Relaxed structures from a DFT study of these cases:
- W on Ti's site in Al3Ti (I4/mmm)
- W on Al's site in Al3Ti (I4/mmm)

They can include metastable forms and reference structures, such as a clean host or a free molecule. Learned potentials proposed many of the starting structures, and made any amorphous part.

A periodic cell (Al192Ti63W), relaxed in r2SCAN:
256
Lattice="0 0 17.1116 0 15.3065 8.5558 -15.3065 0 8.5558" pbc="T T T"
W 0 0 0
Al -1.904 0 2.138
Al 0 1.904 2.138
Al -7.653 0 4.278
Al -3.826 0 4.287
Al 0 0 4.295
Ti -5.737 1.912 4.275
Ti -1.91 1.91 4.273
Al -3.824 3.824 4.274
Al 0 3.826 4.287
Ti -1.912 5.737 4.275
Al 0 7.653 4.278
Al -9.564 0 6.419
Al -5.739 0 6.416
Al -1.913 0 6.416
Al -7.652 1.913 6.417
Al -3.825 1.914 6.416
Al 0 1.913 6.416
Al -5.739 3.826 6.416
Al -1.914 3.825 6.416
Al -3.826 5.739 6.416
Al 0 5.739 6.416
Al -1.913 7.652 6.417
Al 0 9.564 6.419
Ti -11.478 0 8.556
Ti -7.65 0 8.556
Ti -3.825 0 8.556
Ti 0 0 8.556
Al -13.402 1.905 8.556
Al -9.566 1.912 8.556
Al -5.738 1.913 8.556
Al -1.913 1.913 8.556
Ti -11.487 3.82 8.556
Ti -7.652 3.826 8.556
Ti -3.825 3.825 8.556
Ti 0 3.825 8.556
Al -9.568 5.738 8.556
Al -5.739 5.739 8.556
Al -1.913 5.738 8.556
Ti -7.653 7.653 8.556
Ti -3.826 7.652 8.556
Ti 0 7.65 8.556
Al -5.738 9.568 8.556
Al -1.912 9.566 8.556
Ti -3.82 11.487 8.556
Ti 0 11.478 8.556
Al -1.905 13.402 8.556
Al -13.403 0 10.694
Al -9.564 0 10.693
Al -5.739 0 10.695
Al -1.913 0 10.695
Al -11.485 1.907 10.69
Al -7.652 1.913 10.694
Al -3.825 1.914 10.696
Al 0 1.913 10.695
Al -13.4 3.822 10.69
Al -9.568 3.825 10.692
Al -5.739 3.826 10.696
Al -1.914 3.825 10.696
Al -11.481 5.739 10.692
Al -7.653 5.739 10.695
Al -3.826 5.739 10.696
Al 0 5.739 10.695
Al -9.568 7.653 10.695
Al -5.739 7.653 10.695
Al -1.913 7.652 10.694
Al -7.653 9.568 10.695
Al -3.825 9.568 10.692
Al 0 9.564 10.693
Al -5.739 11.481 10.692
Al -1.907 11.485 10.69
Al -3.822 13.4 10.69
Al 0 13.403 10.694
Al -11.48 0 12.843
Al -7.653 0 12.834
Al -3.826 0 12.824
Al 0 0 12.817
Ti -13.397 1.91 12.828
Ti -9.57 1.912 12.831
Ti -5.737 1.912 12.836
Ti -1.91 1.91 12.839
Al -11.483 3.824 12.829
Al -7.653 3.825 12.834
Al -3.824 3.824 12.838
Al 0 3.826 12.824
Ti -13.395 5.737 12.831
Ti -9.569 5.738 12.832
Ti -5.738 5.738 12.836
Ti -1.912 5.737 12.836
Al -11.482 7.653 12.834
Al -7.653 7.653 12.834
Al -3.825 7.653 12.834
Al 0 7.653 12.834
Ti -13.395 9.57 12.836
Ti -9.569 9.569 12.836
Ti -5.738 9.569 12.832
Ti -1.912 9.57 12.831
Al -11.483 11.483 12.838
Al -7.653 11.482 12.834
Al -3.824 11.483 12.829
Al 0 11.48 12.843
Ti -9.57 13.395 12.836
Ti -5.737 13.395 12.831
Ti -1.91 13.397 12.828
Al -13.394 0 14.972
Al -9.568 0 14.972
Al -5.742 0 14.974
Al -1.904 0 14.973
Al -11.481 1.914 14.972
Al -7.654 1.913 14.973
Al -3.822 1.907 14.977
Al 0 1.904 14.973
Al -13.392 3.825 14.972
Al -9.567 3.826 14.971
Al -5.739 3.825 14.975
Al -1.907 3.822 14.977
Al -11.48 5.739 14.971
Al -7.653 5.739 14.973
Al -3.825 5.739 14.975
Al 0 5.742 14.974
Al -13.393 7.652 14.973
Al -9.568 7.653 14.973
Al -5.739 7.653 14.973
Al -1.913 7.654 14.973
Al -11.481 9.568 14.975
Al -7.653 9.568 14.973
Al -3.826 9.567 14.971
Al 0 9.568 14.972
Al -13.4 11.485 14.977
Al -9.568 11.481 14.975
Al -5.739 11.48 14.971
Al -1.914 11.481 14.972
Al -11.485 13.4 14.977
Al -7.652 13.393 14.973
Al -3.825 13.392 14.972
Al 0 13.394 14.972
Ti -11.481 0 17.112
Ti -7.656 0 17.112
Ti -3.829 0 17.112
Al -13.394 1.913 17.112
Al -9.568 1.913 17.112
Al -5.741 1.912 17.112
Al -1.905 1.905 17.112
Ti -11.481 3.825 17.112
Ti -7.655 3.826 17.112
Ti -3.82 3.82 17.112
Ti 0 3.829 17.112
Al -13.393 5.738 17.112
Al -9.567 5.739 17.112
Al -5.738 5.738 17.112
Al -1.912 5.741 17.112
Ti -11.481 7.652 17.112
Ti -7.653 7.653 17.112
Ti -3.826 7.655 17.112
Ti 0 7.656 17.112
Al -13.394 9.566 17.112
Al -9.568 9.568 17.112
Al -5.739 9.567 17.112
Al -1.913 9.568 17.112
Ti -11.487 11.487 17.112
Ti -7.652 11.481 17.112
Ti -3.825 11.481 17.112
Ti 0 11.481 17.112
Al -13.402 13.402 17.112
Al -9.566 13.394 17.112
Al -5.738 13.393 17.112
Al -1.913 13.394 17.112
Al -5.742 0 19.249
Al -3.822 1.907 19.246
Al -5.739 3.825 19.248
Al -1.907 3.822 19.246
Al -3.825 5.739 19.248
Al 0 5.742 19.249
Al -11.481 9.568 19.248
Al -13.4 11.485 19.246
Al -9.568 11.481 19.248
Al -11.485 13.4 19.246
Al -13.394 0 19.251
Al -9.568 0 19.251
Al -11.481 1.914 19.252
Al -7.654 1.913 19.25
Al -13.392 3.825 19.252
Al -9.567 3.826 19.252
Al -11.48 5.739 19.252
Al -7.653 5.739 19.251
Al -13.393 7.652 19.25
Al -9.568 7.653 19.251
Al -5.739 7.653 19.251
Al -1.913 7.654 19.25
Al -7.653 9.568 19.251
Al -3.826 9.567 19.252
Al 0 9.568 19.251
Al -5.739 11.48 19.252
Al -1.914 11.481 19.252
Al -7.652 13.393 19.25
Al -3.825 13.392 19.252
Al 0 13.394 19.251
Al -11.48 0 21.38
Ti -13.397 1.91 21.395
Ti -9.57 1.912 21.392
Al -11.483 3.824 21.394
Al -7.653 3.825 21.39
Ti -13.395 5.737 21.392
Ti -9.569 5.738 21.391
Ti -5.738 5.738 21.388
Al -11.482 7.653 21.39
Al -7.653 7.653 21.39
Al -3.825 7.653 21.39
Ti -13.395 9.57 21.387
Ti -9.569 9.569 21.388
Ti -5.738 9.569 21.391
Ti -1.912 9.57 21.392
Al -11.483 11.483 21.385
Al -7.653 11.482 21.39
Al -3.824 11.483 21.394
Al 0 11.48 21.38
Ti -13.397 13.397 21.384
Ti -9.57 13.395 21.387
Ti -5.737 13.395 21.392
Ti -1.91 13.397 21.395
Al -13.403 0 23.529
Al -11.485 1.907 23.533
Al -13.4 3.822 23.533
Al -9.568 3.825 23.531
Al -11.481 5.739 23.531
Al -7.653 5.739 23.528
Al -13.393 7.654 23.529
Al -9.568 7.653 23.528
Al -5.739 7.653 23.528
Al -11.48 9.567 23.527
Al -7.653 9.568 23.528
Al -3.825 9.568 23.531
Al -13.392 11.481 23.528
Al -9.567 11.48 23.527
Al -5.739 11.481 23.531
Al -1.907 11.485 23.533
Al -11.481 13.392 23.528
Al -7.654 13.393 23.529
Al -3.822 13.4 23.533
Al 0 13.403 23.529
Al -13.394 5.741 25.667
Ti -11.481 7.655 25.667
Al -13.393 9.568 25.667
Al -9.567 9.567 25.667
Ti -11.481 11.481 25.667
Ti -7.655 11.481 25.667
Al -13.394 13.394 25.667
Al -9.568 13.393 25.667
Al -5.741 13.394 25.667
Al -13.393 7.654 27.806
Al -11.48 9.567 27.808
Al -13.392 11.481 27.807
Al -9.567 11.48 27.808
Al -11.481 13.392 27.807
Al -7.654 13.393 27.806
Ti -13.397 13.397 29.951

A periodic cell (Al191Ti64W), relaxed in r2SCAN:
256
Lattice="0 0 17.1116 0 15.3065 8.5558 -15.3065 0 8.5558" pbc="T T T"
Al -1.913 0.008 2.098
Al -3.826 0 4.263
Al 0 0 4.263
Ti -5.74 1.913 4.277
Ti -1.913 1.902 4.263
Al -3.824 3.824 4.28
Al -0.003 3.824 4.28
Ti -1.913 5.74 4.278
Al -9.563 0 6.416
Al -5.738 -0.001 6.414
Al -7.652 1.913 6.417
Al -3.826 1.911 6.414
Al -0.001 1.911 6.414
Al -5.739 3.825 6.417
Al -1.913 3.824 6.416
Al -3.827 5.737 6.416
Al 0 5.737 6.416
Al -1.913 7.646 6.415
Ti -15.286 0.02 8.556
Ti -11.476 0.003 8.556
Ti -7.65 -0.001 8.556
Ti -3.825 -0.001 8.556
Ti -0.001 -0.001 8.556
Al -13.376 1.93 8.556
Al -9.563 1.915 8.556
Al -5.738 1.912 8.556
Al -1.913 1.911 8.556
Ti -11.474 3.833 8.556
Ti -7.653 3.826 8.556
Ti -3.826 3.824 8.556
Ti -0.001 3.824 8.556
Al -9.567 5.74 8.556
Al -5.741 5.737 8.556
Al -1.913 5.736 8.556
Ti -7.659 7.647 8.556
Ti -3.83 7.649 8.556
Al -5.757 9.549 8.556
Al -1.913 9.54 8.556
Ti -3.847 11.46 8.556
W -1.913 13.393 8.556
Al -13.384 0.006 10.692
Al -9.563 0 10.695
Al -5.738 -0.001 10.698
Al -15.301 1.923 10.692
Al -11.475 1.918 10.696
Al -7.652 1.913 10.695
Al -3.826 1.911 10.698
Al -0.001 1.911 10.698
Al -13.388 3.832 10.696
Al -9.565 3.827 10.696
Al -5.739 3.825 10.695
Al -1.913 3.824 10.695
Al -11.479 5.742 10.696
Al -7.654 5.738 10.696
Al -3.827 5.737 10.695
Al 0 5.737 10.695
Al -5.745 7.648 10.696
Al -1.913 7.646 10.697
Al -9.568 7.652 10.696
Al -7.658 9.561 10.696
Al -3.832 9.557 10.692
Al -5.749 11.474 10.692
Al -1.913 11.471 10.654
Al -3.835 13.393 10.654
Al -3.826 0 12.849
Al 0 0 12.849
Ti -13.393 1.913 12.833
Ti -9.567 1.912 12.834
Ti -5.74 1.913 12.835
Ti -1.913 1.902 12.849
Al -11.48 3.827 12.837
Al -7.653 3.827 12.83
Al -3.824 3.824 12.832
Al -0.003 3.824 12.832
Ti -13.395 5.74 12.834
Ti -9.567 5.74 12.834
Ti -5.739 5.74 12.834
Ti -1.913 5.74 12.834
Al -11.48 7.653 12.83
Al -7.653 7.653 12.837
Al -3.824 7.656 12.836
Al -0.003 7.656 12.836
Ti -13.393 9.566 12.835
Ti -9.567 9.568 12.834
Ti -5.74 9.566 12.833
Ti -1.913 9.578 12.818
Al -7.651 11.483 12.836
Al -3.826 11.48 12.819
Al 0 11.48 12.819
Ti -9.567 13.393 12.834
Ti -5.728 13.393 12.818
Ti -1.913 13.393 12.815
Al -7.651 15.304 12.836
Al -13.395 -0.001 14.969
Al -9.57 0 14.972
Al -5.749 0.006 14.976
Al -1.913 0.008 15.014
Al -11.482 1.913 14.972
Al -7.658 1.918 14.971
Al -3.832 1.923 14.976
Al -13.394 3.825 14.972
Al -9.568 3.827 14.972
Al -5.745 3.832 14.971
Al -1.913 3.834 14.97
Al -11.479 5.738 14.972
Al -7.654 5.742 14.972
Al -3.827 5.743 14.972
Al 0 5.743 14.972
Al -13.388 7.648 14.971
Al -9.565 7.652 14.972
Al -5.739 7.655 14.972
Al -1.913 7.656 14.972
Al -15.301 9.557 14.976
Al -11.475 9.561 14.971
Al -7.652 9.567 14.972
Al -3.826 9.569 14.969
Al -0.001 9.569 14.969
Al -13.384 11.474 14.976
Al -9.563 11.479 14.972
Al -5.738 11.481 14.969
Al -1.913 11.482 14.965
Al -11.473 13.393 14.97
Al -7.65 13.393 14.972
Al -3.824 13.393 14.965
Al -0.002 13.393 14.965
Al -1.913 15.304 14.965
Ti -11.483 -0.001 17.112
Ti -7.657 0.003 17.112
Ti -3.847 0.02 17.112
Al -13.395 1.912 17.112
Al -9.57 1.915 17.112
Al -5.757 1.93 17.112
Al -1.913 1.94 17.112
Ti -11.48 3.826 17.112
Ti -7.659 3.833 17.112
Ti -3.83 3.831 17.112
Al -13.392 5.737 17.112
Al -9.567 5.74 17.112
Al -5.741 5.743 17.112
Al -1.913 5.743 17.112
Ti -15.303 7.649 17.112
Ti -11.474 7.647 17.112
Ti -7.653 7.654 17.112
Ti -3.826 7.656 17.112
Ti -0.001 7.656 17.112
Al -13.376 9.549 17.112
Al -9.563 9.565 17.112
Al -5.738 9.568 17.112
Al -1.913 9.569 17.112
Ti -15.286 11.46 17.112
Ti -11.476 11.477 17.112
Ti -7.65 11.481 17.112
Ti -3.825 11.481 17.112
Ti -0.001 11.481 17.112
Al -13.366 13.393 17.112
Al -9.563 13.393 17.112
Al -5.737 13.393 17.112
Al -1.913 13.393 17.112
Al -5.749 0.006 19.247
Al -3.832 1.923 19.247
Al -15.301 9.557 19.247
Al -13.384 11.474 19.247
Al -15.298 13.393 19.209
Al -13.395 -0.001 19.254
Al -9.57 0 19.251
Al -11.482 1.913 19.251
Al -7.658 1.918 19.252
Al -13.394 3.825 19.251
Al -9.568 3.827 19.252
Al -5.745 3.832 19.252
Al -1.913 3.834 19.253
Al -11.479 5.738 19.252
Al -7.654 5.742 19.252
Al -3.827 5.743 19.251
Al 0 5.743 19.251
Al -13.388 7.648 19.252
Al -9.565 7.652 19.252
Al -5.739 7.655 19.251
Al -1.913 7.656 19.251
Al -11.475 9.561 19.252
Al -7.652 9.567 19.251
Al -3.826 9.569 19.254
Al -0.001 9.569 19.254
Al -9.563 11.479 19.251
Al -5.738 11.481 19.254
Al -1.913 11.482 19.258
Al -11.473 13.393 19.253
Al -7.65 13.393 19.251
Al -3.824 13.393 19.258
Al -0.002 13.393 19.258
Al -1.913 15.304 19.258
Ti -13.393 1.913 21.39
Ti -9.567 1.912 21.39
Al -11.48 3.827 21.386
Al -7.653 3.827 21.393
Ti -13.395 5.74 21.39
Ti -9.567 5.74 21.39
Ti -5.739 5.74 21.39
Al -11.48 7.653 21.393
Al -7.653 7.653 21.386
Al -3.824 7.656 21.388
Al -0.003 7.656 21.388
Ti -13.393 9.566 21.389
Ti -9.567 9.568 21.39
Ti -5.74 9.566 21.39
Ti -1.913 9.578 21.405
Al -11.482 11.483 21.391
Al -7.651 11.483 21.388
Al -3.826 11.48 21.405
Al 0 11.48 21.405
Ti -13.405 13.393 21.374
Ti -9.567 13.393 21.39
Ti -5.728 13.393 21.405
Ti -1.913 13.393 21.408
Al -11.482 15.304 21.391
Al -7.651 15.304 21.388
Al -13.384 0.006 23.532
Al -15.301 1.923 23.532
Al -11.475 1.918 23.527
Al -13.388 3.832 23.527
Al -9.565 3.827 23.528
Al -11.479 5.742 23.528
Al -7.654 5.738 23.528
Al -5.745 7.648 23.527
Al -13.394 7.655 23.528
Al -9.568 7.652 23.528
Al -11.482 9.567 23.528
Al -7.658 9.561 23.527
Al -3.832 9.557 23.532
Al -13.395 11.481 23.525
Al -9.57 11.479 23.528
Al -5.749 11.474 23.532
Al -11.483 13.393 23.528
Al -7.66 13.393 23.526
Al -1.913 11.471 23.57
Al -3.835 13.393 23.57
Ti -15.303 3.831 25.667
Al -13.392 5.743 25.667
Ti -11.48 7.654 25.667
Al -13.395 9.568 25.667
Al -9.57 9.565 25.667
Ti -11.483 11.481 25.667
Ti -7.657 11.477 25.667
Al -13.396 13.393 25.667
Al -9.57 13.393 25.667
Al -5.767 13.393 25.667
Al -13.394 7.655 27.807
Al -11.482 9.567 27.807
Al -13.395 11.481 27.81
Al -9.57 11.479 27.807
Al -11.483 13.393 27.807
Al -7.66 13.393 27.809
Al -11.482 11.483 29.944
Al -11.482 15.304 29.944
Ti -13.405 13.393 29.961
Al -15.298 13.393 32.125

A periodic cell (Al191Ti64W), relaxed in r2SCAN:
256
Lattice="0 0 17.1116 0 15.3065 8.5558 -15.3065 0 8.5558" pbc="T T T"
Al -1.913 0.012 2.137
Al -7.648 -0.001 4.275
Al -3.824 0.001 4.279
Al -0.003 0.001 4.279
Ti -5.739 1.912 4.278
Ti -1.913 1.916 4.283
Al -3.829 3.827 4.282
Ti -1.913 5.739 4.286
Al -9.562 0.002 6.415
Al -7.652 1.912 6.417
Al -3.827 1.911 6.42
Al 0 1.911 6.42
Al -5.742 3.822 6.418
Al -1.913 3.822 6.422
Al -3.833 5.728 6.421
Al -1.913 7.619 6.435
Al -1.913 9.557 8.497
Ti -0.026 11.48 8.493
Ti -11.482 0.002 8.552
Ti -7.652 -0.001 8.556
Al -13.389 1.923 8.56
Al -9.567 1.913 8.556
Al -5.739 1.908 8.559
Al -1.913 1.907 8.56
Ti -11.478 3.831 8.557
Ti -7.655 3.823 8.557
Ti -3.828 3.819 8.561
Ti 0.002 3.819 8.561
Al -9.566 5.74 8.556
Al -5.744 5.73 8.56
Al -1.913 5.724 8.569
Ti -3.832 7.63 8.561
Al -13.395 0 10.689
Al -9.571 0.002 10.691
Al -15.304 1.92 10.699
Al -11.481 1.916 10.695
Al -7.656 1.912 10.695
Al -3.827 1.908 10.704
Al 0.001 1.908 10.704
Al -13.392 3.831 10.698
Al -9.567 3.827 10.695
Al -5.741 3.822 10.698
Al -1.913 3.821 10.702
Al -11.477 5.741 10.695
Al -7.652 5.737 10.695
Al -3.829 5.733 10.699
Al -1.913 7.641 10.692
Al -9.562 7.652 10.691
Al -5.738 7.654 10.689
Al -7.648 9.566 10.686
Al -3.806 9.555 10.678
Al -0.021 9.555 10.678
Al -5.734 11.48 10.676
Al -1.913 11.48 10.695
Al -3.806 13.405 10.678
Al -0.021 13.405 10.678
Al -11.485 -0.001 12.831
Al -7.663 0.004 12.83
Ti -13.394 1.912 12.834
Ti -9.57 1.915 12.833
Ti -5.742 1.911 12.838
Ti -1.913 1.914 12.842
Al -15.304 3.827 12.837
Al -11.48 3.827 12.833
Al -7.653 3.826 12.833
Al -3.829 3.827 12.837
Ti -13.392 5.742 12.838
Ti -9.563 5.738 12.833
Ti -5.739 5.741 12.834
Ti -1.913 5.737 12.839
Al -11.47 7.649 12.83
Al -7.648 7.655 12.831
Al -3.824 7.652 12.835
Al -0.003 7.652 12.835
Ti -13.37 9.561 12.828
Ti -9.559 9.565 12.829
Ti -5.732 9.57 12.823
Ti -1.913 9.563 12.835
Al -7.647 11.48 12.829
Al -3.819 11.48 12.823
Al -0.007 11.48 12.823
Ti -9.559 13.395 12.829
Ti -5.732 13.389 12.823
Ti -1.913 13.397 12.835
Al -3.836 0 12.853
Al -15.297 7.654 12.853
Al -9.571 0.002 14.971
Al -5.745 0.005 14.973
Al -1.913 0.034 14.991
Al -11.481 1.912 14.973
Al -7.657 1.917 14.973
Al -3.833 1.925 14.977
Al -13.391 3.822 14.974
Al -9.567 3.827 14.973
Al -5.742 3.831 14.974
Al -1.913 3.831 14.978
Al -15.3 5.728 14.977
Al -11.476 5.736 14.973
Al -7.652 5.741 14.973
Al -3.827 5.743 14.975
Al 0 5.743 14.975
Al -13.388 7.648 14.973
Al -9.562 7.651 14.971
Al -5.738 7.655 14.973
Al -1.913 7.655 14.978
Al -15.297 9.557 14.973
Al -11.468 9.56 14.968
Al -7.65 9.566 14.97
Al -3.825 9.568 14.973
Al -0.002 9.568 14.973
Al -13.359 11.48 14.954
Al -9.562 11.48 14.967
Al -5.738 11.48 14.968
Al -1.913 11.48 14.973
Al -11.468 13.4 14.968
Al -7.65 13.394 14.97
Al -3.825 13.391 14.973
Al -0.002 13.391 14.973
Al -5.738 15.304 14.973
Al -1.913 15.304 14.978
Ti -11.481 -0.001 17.111
Ti -7.651 0.002 17.107
Ti -3.832 0.023 17.117
Al -13.394 1.908 17.115
Al -9.566 1.913 17.112
Al -5.744 1.923 17.116
Al -1.913 1.929 17.125
Ti -11.478 3.823 17.112
Ti -7.655 3.831 17.112
Ti -3.828 3.834 17.116
Ti 0.002 3.834 17.116
Al -13.389 5.73 17.116
Al -9.567 5.74 17.112
Al -5.739 5.745 17.114
Al -1.913 5.746 17.116
Ti -15.301 7.63 17.117
Ti -11.482 7.652 17.107
Ti -7.652 7.654 17.111
Ti -3.823 7.661 17.122
Ti -0.004 7.661 17.122
Al -13.394 9.557 17.092
Al -9.566 9.564 17.108
Al -5.741 9.569 17.11
Al -1.913 9.574 17.122
Ti -11.479 11.48 17.103
Ti -7.656 11.48 17.107
Ti -3.83 11.48 17.111
Al -13.394 13.403 17.092
Al -9.566 13.396 17.108
Al -5.741 13.39 17.11
Al -1.913 13.386 17.122
Ti -3.823 15.299 17.122
Ti -0.004 15.299 17.122
Al -9.562 0.002 19.247
Al -5.738 0 19.245
Al -13.395 7.654 19.245
Al -9.571 7.652 19.247
Al -11.485 9.566 19.242
Al -7.66 9.564 19.246
Al -13.399 11.48 19.231
Al -9.573 11.48 19.243
Al -11.485 13.394 19.242
Al -7.66 13.396 19.246
Al -11.477 1.912 19.251
Al -7.652 1.916 19.25
Al -3.829 1.92 19.255
Al -13.392 3.822 19.254
Al -9.567 3.827 19.251
Al -5.741 3.831 19.254
Al -1.913 3.833 19.258
Al -15.304 5.733 19.255
Al -11.481 5.737 19.25
Al -7.656 5.741 19.251
Al -3.827 5.745 19.259
Al 0.001 5.745 19.259
Al -5.74 7.655 19.256
Al -1.913 7.659 19.27
Al -3.838 9.587 19.268
Al -5.752 11.48 19.253
Al -1.913 11.48 19.251
Al -3.838 13.372 19.268
Al -5.74 15.304 19.256
Al -1.913 15.3 19.27
Al -15.297 0 21.409
Al -11.47 0.004 21.386
Ti -13.392 1.911 21.394
Ti -9.563 1.915 21.389
Al -15.304 3.827 21.393
Al -11.48 3.826 21.389
Al -7.653 3.827 21.389
Ti -13.394 5.741 21.39
Ti -9.57 5.738 21.389
Ti -5.742 5.742 21.394
Al -7.663 7.649 21.386
Al -11.485 7.655 21.387
Al -3.836 7.654 21.409
Ti -13.401 9.57 21.379
Ti -9.574 9.565 21.385
Ti -5.763 9.561 21.384
Al -11.486 11.48 21.385
Al -7.669 11.48 21.377
Al -3.836 11.48 21.448
Ti -13.401 13.389 21.379
Ti -9.574 13.395 21.385
Ti -5.763 13.398 21.384
Ti -1.913 9.593 21.452
Ti -1.913 13.367 21.452
Al -13.388 0.005 23.528
Al -15.3 1.925 23.533
Al -11.476 1.917 23.528
Al -13.391 3.831 23.53
Al -9.567 3.827 23.528
Al -11.481 5.741 23.528
Al -7.657 5.736 23.528
Al -5.745 7.648 23.528
Al -13.395 7.655 23.528
Al -9.571 7.651 23.527
Al -11.483 9.566 23.526
Al -7.665 9.56 23.524
Al -3.836 9.557 23.528
Al -13.395 11.48 23.524
Al -9.571 11.48 23.523
Al -5.774 11.48 23.51
W -1.913 11.48 23.528
Al -11.483 13.394 23.526
Al -7.665 13.4 23.524
Al -3.836 13.402 23.528
Al -13.395 15.304 23.528
Al -5.74 9.557 25.648
Ti -3.8 11.48 25.605
Al -5.74 13.403 25.648
Al -1.913 13.402 25.609
Ti -15.301 0.023 25.673
Al -13.394 5.745 25.67
Ti -11.481 7.654 25.667
Ti -7.651 7.652 25.663
Al -13.392 9.569 25.666
Al -9.567 9.564 25.664
Ti -15.303 11.48 25.666
Ti -11.477 11.48 25.662
Ti -7.654 11.48 25.659
Al -13.392 13.39 25.666
Al -9.567 13.396 25.664
Al -13.394 7.655 27.812
Al -15.295 9.587 27.824
Al -11.473 9.564 27.802
Al -13.381 11.48 27.809
Al -9.561 11.48 27.799
Al -15.295 13.372 27.824
Al -11.473 13.396 27.802
Al -7.648 13.394 27.798
Al -13.394 15.304 27.812
Al -11.464 11.48 29.932
Ti -13.37 13.398 29.94
Al -15.297 11.48 30.004
Al -15.297 13.402 32.084
